Relaxed surfaces of ScNi2Ga (P63/mmc)

Miller indices refer to the conventional cell with roughly a = 4.0 Å, c = 8.1 Å. A slab's termination, or an adsorbate's site, needn't be the most stable one. Unless it was free, the lattice is the bulk crystal's, which may come from another functional.

A (0001) slab (4 Ga, 8 Ni and 4 Sc atoms), relaxed in r2SCAN with the first 6 atoms held:
16
Lattice="4.0474 0 0 -2.0237 3.5052 0 0 0 29.6167" pbc="T T F"
Ni 0 2.337 12.839
Ga 0 0 13.482
Ni 2.024 1.168 14.125
Sc 0 2.337 15.492
Ni 2.024 1.168 16.86
Ga 0 0 17.503
Sc 0 2.337 7.617
Ni 2.024 1.168 8.767
Ga 0 0 9.451
Ni 0 2.337 10.106
Sc 2.024 1.168 11.468
Ni 0 2.337 18.146
Sc 2.024 1.168 19.493
Ni 0 2.337 21.002
Ga 0 0 21.543
Ni 2.024 1.168 21.922

A (10-13) slab (20 Ga, 40 Ni and 20 Sc atoms), relaxed in r2SCAN:
80
Lattice="8.0949 0 0 2.0237 13.2383 0 0 0 25.5468" pbc="T T F"
Ga 8.095 2.754 7.779
Sc 2.115 4.589 8.442
Sc 5.981 4.589 8.444
Ga 2.013 7.622 8.408
Ga 6.082 7.617 8.403
Ni 8.095 0.438 8.5
Ni 4.049 0.534 8.501
Ni 4.049 8.863 8.534
Ni 8.093 8.866 8.535
Ni 2.024 1.936 8.711
Ni 6.07 1.935 8.709
Ni 8.095 6.361 8.747
Sc 2.022 10.629 8.747
Sc 6.073 10.604 8.747
Ni 4.047 6.411 8.777
Ga 4.051 12.861 9.456
Ga 8.093 12.859 9.456
Ni 2.017 6.183 10.448
Ni 6.078 6.182 10.449
Ni 4.051 10.626 10.382
Ni 8.092 10.62 10.38
Sc 4.049 1.847 10.52
Sc 8.094 1.786 10.546
Ga 8.096 4.872 10.635
Ga 4.046 4.926 10.699
Ni 2.023 12.325 10.712
Ni 6.072 12.33 10.681
Ni 2.025 3.573 10.841
Ni 6.071 3.576 10.844
Sc 8.093 7.935 10.839
Sc 4.049 7.965 10.863
Ga 2.023 10.151 11.73
Ga 6.072 10.151 11.723
Sc 4.059 12.267 12.547
Sc 8.085 12.265 12.548
Ni 8.095 3.433 12.585
Ni 4.048 3.451 12.59
Ni 2.02 7.863 12.624
Ni 6.074 7.873 12.635
Ga 2.024 2.101 12.773
Ga 6.071 2.101 12.773
Ni 4.051 9.578 12.923
Ni 8.092 9.568 12.911
Ni 4.048 0.769 12.962
Ni 8.094 0.751 12.957
Sc 2.012 5.174 12.999
Sc 6.082 5.176 12.999
Ga 4.048 7.29 13.817
Ga 8.094 7.29 13.824
Ni 2.022 0.63 14.706
Ni 6.072 0.627 14.703
Sc 2.022 9.476 14.684
Sc 6.073 9.506 14.708
Ni 4.048 5.116 14.834
Ga 2.025 12.514 14.848
Ni 8.094 5.111 14.866
Ga 6.07 12.569 14.911
Sc 4.048 2.417 15
Sc 8.093 2.355 15.027
Ni 4.055 11.258 15.099
Ni 8.088 11.259 15.098
Ni 2.02 6.815 15.165
Ni 6.074 6.821 15.167
Ga 2.02 4.58 16.091
Ga 6.074 4.582 16.091
Ni 2.023 2.266 16.836
Ni 6.072 2.267 16.838
Sc 4.049 6.812 16.8
Sc 8.093 6.837 16.799
Ni 2.024 11.03 16.77
Ni 6.071 11.08 16.8
Ni 8.094 3.669 17.046
Ni 4.047 3.765 17.047
Ni 2.022 8.578 17.013
Ni 6.073 8.575 17.012
Ga 4.058 9.819 17.139
Ga 8.084 9.824 17.143
Sc 3.956 12.851 17.105
Sc 8.185 12.852 17.103
Ga 4.047 1.449 17.768

A (10-12) slab (16 Ga, 32 Ni and 16 Sc atoms), relaxed in r2SCAN:
64
Lattice="4.0474 0 0 0 21.3375 0 0 0 25.5047" pbc="T T F"
Ni 0 1.286 7.633
Ni 2.024 2.829 7.702
Sc 0 19.692 8.418
Sc 0 8.949 8.544
Ni 2.024 7.236 8.584
Ni 2.024 17.916 8.559
Ga 2.024 0.681 8.692
Ga 0 5.955 8.673
Ga 0 16.679 8.679
Ga 2.024 11.584 8.974
Ni 2.024 4.796 9.197
Sc 0 13.668 9.254
Ni 2.024 15.531 9.263
Sc 0 2.979 9.374
Ni 0 0.375 10.031
Ni 0 11.09 10.047
Ni 2.024 19.991 10.028
Ni 2.024 9.377 10.063
Ni 0 15.629 10.932
Ni 0 5.046 11.002
Sc 2.024 6.818 11.019
Sc 2.024 17.453 11.011
Ga 2.024 3.812 11.444
Ga 2.024 14.376 11.384
Ga 0 19.78 11.441
Ga 0 9.123 11.464
Sc 2.024 0.698 11.822
Ni 0 2.511 11.931
Sc 2.024 11.363 11.936
Ni 0 13.142 11.875
Ni 0 17.731 12.75
Ni 2.024 19.481 12.727
Ni 0 7.071 12.778
Ni 2.024 8.821 12.755
Ni 2.024 2.704 13.574
Ni 2.024 13.411 13.63
Sc 0 15.189 13.569
Sc 0 4.517 13.683
Ga 2.024 17.429 14.041
Ga 0 1.403 14.061
Ga 2.024 6.772 14.064
Ga 0 12.176 14.121
Ni 2.024 0.169 14.503
Sc 0 9.099 14.493
Sc 0 19.734 14.486
Ni 2.024 10.924 14.573
Ni 0 17.175 15.441
Ni 2.024 4.84 15.474
Ni 0 6.561 15.477
Ni 2.024 15.462 15.458
Sc 2.024 2.236 16.131
Ni 0 11.021 16.242
Ni 0 0.419 16.308
Sc 2.024 12.884 16.25
Ga 0 14.969 16.531
Ga 0 4.534 16.812
Ga 2.024 9.873 16.826
Ga 2.024 20.597 16.831
Ni 0 8.636 16.946
Ni 0 19.316 16.92
Sc 2.024 17.603 16.96
Sc 2.024 6.86 17.087
Ni 0 2.386 17.802
Ni 2.024 3.929 17.871

A (10-16) slab (18 Ga, 36 Ni and 18 Sc atoms), relaxed in r2SCAN:
72
Lattice="4.0474 0 0 0 22.5163 0 0 0 25.3838" pbc="T T F"
Ni 2.024 0.554 7.735
Ni 2.024 8.244 7.695
Ga 0 9.508 7.684
Sc 2.024 15.575 7.715
Ga 2.024 20.725 7.813
Sc 2.024 3.279 8.044
Ni 2.024 10.66 8.139
Ni 2.024 18.352 8.083
Ni 0 19.748 8.609
Ni 0 4.839 8.788
Ga 2.024 6.122 8.796
Sc 0 12.335 8.767
Ni 0 7.377 8.897
Ga 0 17.353 8.856
Sc 0 22.478 9.122
Ni 0 14.976 9.164
Ni 2.024 1.578 9.97
Sc 2.024 8.986 10.03
Ni 2.024 16.538 9.988
Ga 0 2.899 10.213
Ga 2.024 14.132 10.245
Ni 2.024 4.233 10.377
Ni 2.024 11.713 10.399
Sc 2.024 19.187 10.426
Sc 0 5.816 11.205
Ni 0 13.26 11.202
Ni 0 20.789 11.195
Ga 2.024 22.125 11.444
Ga 0 10.864 11.463
Ni 0 0.919 11.578
Ni 0 8.456 11.704
Sc 0 15.95 11.69
Sc 2.024 2.496 12.479
Ni 2.024 9.996 12.475
Ni 2.024 17.517 12.532
Ga 2.024 7.583 12.692
Ga 0 18.841 12.692
Ni 2.024 5.169 12.909
Sc 2.024 12.67 12.905
Ni 2.024 20.165 12.852
Ni 0 6.71 13.68
Sc 0 21.732 13.694
Ni 0 14.246 13.805
Ga 0 4.301 13.921
Ga 2.024 15.557 13.94
Ni 0 1.906 14.182
Sc 0 9.349 14.179
Ni 0 16.893 14.189
Ni 2.024 3.452 14.984
Ni 2.024 10.933 15.007
Sc 2.024 18.494 14.958
Ga 2.024 1.033 15.139
Ga 0 12.266 15.171
Sc 2.024 6.18 15.354
Ni 2.024 13.587 15.414
Ni 2.024 21.144 15.396
Ni 0 0.189 16.22
Sc 0 15.203 16.262
Ni 0 7.788 16.487
Ga 0 20.329 16.528
Sc 0 2.83 16.617
Ga 2.024 9.043 16.587
Ni 0 10.326 16.595
Ni 0 17.933 16.774
Ni 2.024 4.505 17.245
Sc 2.024 11.886 17.34
Ni 2.024 19.329 17.301
Ni 2.024 14.611 17.649
Ga 2.024 16.957 17.571
Ga 0 5.657 17.7
Ni 2.024 6.921 17.688
Sc 2.024 22.107 17.668
